Relaxed structures from a DFT study of B on Si's site next to a vacancy of Si in Si (Fd-3m)

They can include metastable forms, forms that only their symmetry keeps from distorting, and reference structures, such as a clean host or a free molecule. Many lattices were held, and may come from another functional. Learned potentials proposed many of the starting structures, and made any amorphous part.

A supercell with the defect (1 B and 214 Si atoms, charge +1), relaxed in r2SCAN:
215
Lattice="16.3327 0 0 0 0 16.3327 0 -16.3327 0" pbc="T T T"
Si 0.683 -15.65 0.678
Si 6.119 -15.658 0.668
Si 11.577 -15.663 0.673
Si 14.296 -12.951 0.66
Si 3.4 -12.933 0.671
Si 8.848 -12.939 0.679
Si 0.675 -10.213 0.668
Si 6.121 -10.211 0.679
Si 11.568 -10.22 0.685
Si 3.394 -7.484 0.679
Si 8.839 -7.494 0.688
Si 14.282 -7.487 0.682
Si 0.669 -4.756 0.673
Si 6.113 -4.765 0.685
Si 11.553 -4.78 0.703
Si 8.845 -2.051 0.682
Si 3.381 -2.037 0.659
Si 14.288 -2.045 0.684
Si 4.767 -14.29 2.032
Si 10.214 -14.297 2.039
Si 15.653 -14.293 2.038
Si 2.042 -11.565 2.032
Si 7.488 -11.57 2.039
Si 12.931 -11.584 2.037
Si 10.208 -8.852 2.046
Si 4.762 -8.845 2.039
Si 15.653 -8.846 2.041
Si 2.036 -6.119 2.039
Si 7.481 -6.125 2.046
Si 4.749 -3.401 2.037
Si 15.65 -3.4 2.046
Si 2.04 -0.679 2.038
Si 7.486 -0.68 2.041
Si 12.933 -0.683 2.046
Si 12.929 -6.131 2.054
Si 10.202 -3.404 2.054
Si 3.408 -15.651 3.394
Si 8.859 -15.658 3.408
Si 14.294 -15.652 3.403
Si 0.682 -12.925 3.394
Si 6.128 -12.932 3.399
Si 11.574 -12.939 3.407
Si 3.401 -10.204 3.399
Si 8.848 -10.211 3.406
Si 14.294 -10.212 3.406
Si 0.675 -7.474 3.408
Si 6.122 -7.485 3.406
Si 11.568 -7.491 3.414
Si 3.394 -4.758 3.407
Si 8.842 -4.765 3.415
Si 14.29 -4.763 3.408
Si 0.681 -2.039 3.403
Si 6.121 -2.039 3.406
Si 11.57 -2.043 3.408
Si 2.051 -14.282 4.749
Si 7.495 -14.29 4.76
Si 12.937 -14.297 4.772
Si 4.769 -11.564 4.758
Si 10.213 -11.57 4.765
Si 15.658 -11.573 4.767
Si 2.042 -8.837 4.76
Si 7.488 -8.845 4.765
Si 12.931 -8.842 4.778
Si 4.763 -6.119 4.764
Si 10.209 -6.123 4.775
Si 15.654 -6.103 4.784
Si 2.036 -3.396 4.772
Si 7.491 -3.401 4.778
Si 12.935 -3.398 4.767
Si 4.76 -0.675 4.767
Si 10.23 -0.679 4.784
Si 15.658 -0.675 4.763
Si 6.133 -15.651 6.119
Si 0.693 -15.64 6.112
Si 3.409 -12.924 6.118
Si 8.856 -12.933 6.127
Si 14.295 -12.938 6.132
Si 0.682 -10.2 6.119
Si 6.129 -10.204 6.126
Si 11.574 -10.212 6.133
Si 3.4 -7.477 6.127
Si 8.848 -7.484 6.133
Si 14.296 -7.465 6.145
Si 6.121 -4.758 6.133
Si 11.578 -4.755 6.136
Si 3.395 -2.037 6.133
Si 8.868 -2.037 6.146
Si 14.296 -2.037 6.124
Si 11.602 -15.659 6.159
Si 0.674 -4.731 6.158
Si 4.778 -14.282 7.476
Si 10.221 -14.295 7.489
Si 15.677 -14.292 7.486
Si 2.051 -11.555 7.476
Si 7.495 -11.565 7.485
Si 12.937 -11.577 7.491
Si 4.768 -8.838 7.485
Si 10.214 -8.844 7.491
Si 15.653 -8.843 7.487
Si 2.038 -6.112 7.489
Si 7.488 -6.119 7.491
Si 12.932 -6.092 7.519
Si 4.756 -3.396 7.491
Si 10.242 -3.401 7.52
Si 15.663 -3.331 7.528
Si 2.04 -0.655 7.487
Si 7.49 -0.679 7.487
Si 13.002 -0.67 7.529
Si 8.85 -15.65 8.845
Si 3.415 -15.64 8.834
Si 0.693 -12.917 8.834
Si 6.133 -12.925 8.845
Si 3.408 -10.2 8.845
Si 14.294 -10.209 8.846
Si 0.683 -7.483 8.844
Si 6.124 -2.039 8.847
Si 14.448 -15.74 8.934
Si 11.602 -12.964 8.853
Si 8.859 -10.213 8.853
Si 6.12 -7.474 8.853
Si 11.577 -7.479 8.858
Si 8.854 -4.756 8.858
Si 3.369 -4.731 8.853
Si 14.317 -4.706 8.898
Si 11.628 -2.017 8.899
Si 0.593 -1.886 8.934
B 15.974 -0.359 9.886
Si 2.04 -14.292 10.183
Si 7.49 -14.293 10.207
Si 13.002 -14.334 10.197
Si 4.76 -11.573 10.202
Si 10.23 -11.589 10.206
Si 15.658 -11.569 10.202
Si 12.933 -8.852 10.21
Si 2.04 -8.843 10.206
Si 7.486 -8.846 10.207
Si 4.744 -6.103 10.206
Si 10.208 -6.125 10.21
Si 15.651 -6.129 10.21
Si 7.481 -3.4 10.21
Si 1.999 -3.331 10.197
Si 4.764 -0.675 10.202
Si 10.204 -0.683 10.21
Si 12.935 -3.401 10.303
Si 0.593 -15.74 11.413
Si 11.627 -15.703 11.544
Si 0.629 -4.706 11.543
Si 6.124 -15.652 11.566
Si 8.867 -12.951 11.564
Si 3.395 -12.938 11.564
Si 14.296 -12.93 11.564
Si 0.681 -10.209 11.565
Si 6.121 -10.212 11.566
Si 11.57 -10.214 11.57
Si 3.382 -7.465 11.564
Si 8.845 -7.488 11.578
Si 14.288 -7.489 11.572
Si 6.119 -4.763 11.57
Si 11.564 -4.769 11.611
Si 3.403 -2.037 11.564
Si 8.844 -2.045 11.572
Si 4.756 -14.297 12.923
Si 10.241 -14.324 12.929
Si 15.663 -14.334 12.858
Si 2.036 -11.577 12.923
Si 7.49 -11.583 12.929
Si 12.935 -11.572 12.925
Si 10.202 -8.86 12.931
Si 15.65 -8.852 12.927
Si 4.749 -8.842 12.928
Si 12.913 -6.157 12.947
Si 2.008 -6.092 12.928
Si 7.473 -6.131 12.931
Si 4.76 -3.398 12.925
Si 10.176 -3.419 12.946
Si 15.556 -3.4 12.925
Si 12.931 -0.771 12.93
Si 1.999 -0.67 12.858
Si 7.481 -0.683 12.927
Si 14.316 -15.703 14.234
Si 0.628 -2.017 14.232
Si 3.369 -15.659 14.258
Si 8.854 -15.663 14.283
Si 0.674 -12.964 14.258
Si 6.12 -12.939 14.285
Si 11.578 -12.941 14.282
Si 3.394 -10.212 14.286
Si 8.842 -10.22 14.292
Si 14.29 -10.214 14.29
Si 0.669 -7.479 14.283
Si 6.113 -7.491 14.292
Si 11.553 -7.509 14.307
Si 3.391 -4.755 14.282
Si 8.824 -4.779 14.307
Si 14.249 -4.769 14.296
Si 11.563 -2.084 14.297
Si 6.119 -2.043 14.29
Si 2.038 -14.295 15.639
Si 7.488 -14.297 15.646
Si 12.931 -14.324 15.619
Si 4.763 -11.57 15.647
Si 15.654 -11.589 15.63
Si 2.036 -8.844 15.646
Si 2.008 -3.401 15.618
Si 4.743 -0.678 15.63
Si 10.209 -11.581 15.651
Si 7.481 -8.852 15.652
Si 12.929 -8.86 15.658
Si 4.752 -6.123 15.65
Si 10.199 -6.134 15.661
Si 15.65 -6.125 15.652
Si 7.473 -3.404 15.658
Si 12.913 -3.419 15.684
Si 10.207 -0.683 15.653
Si 15.65 -0.683 15.656
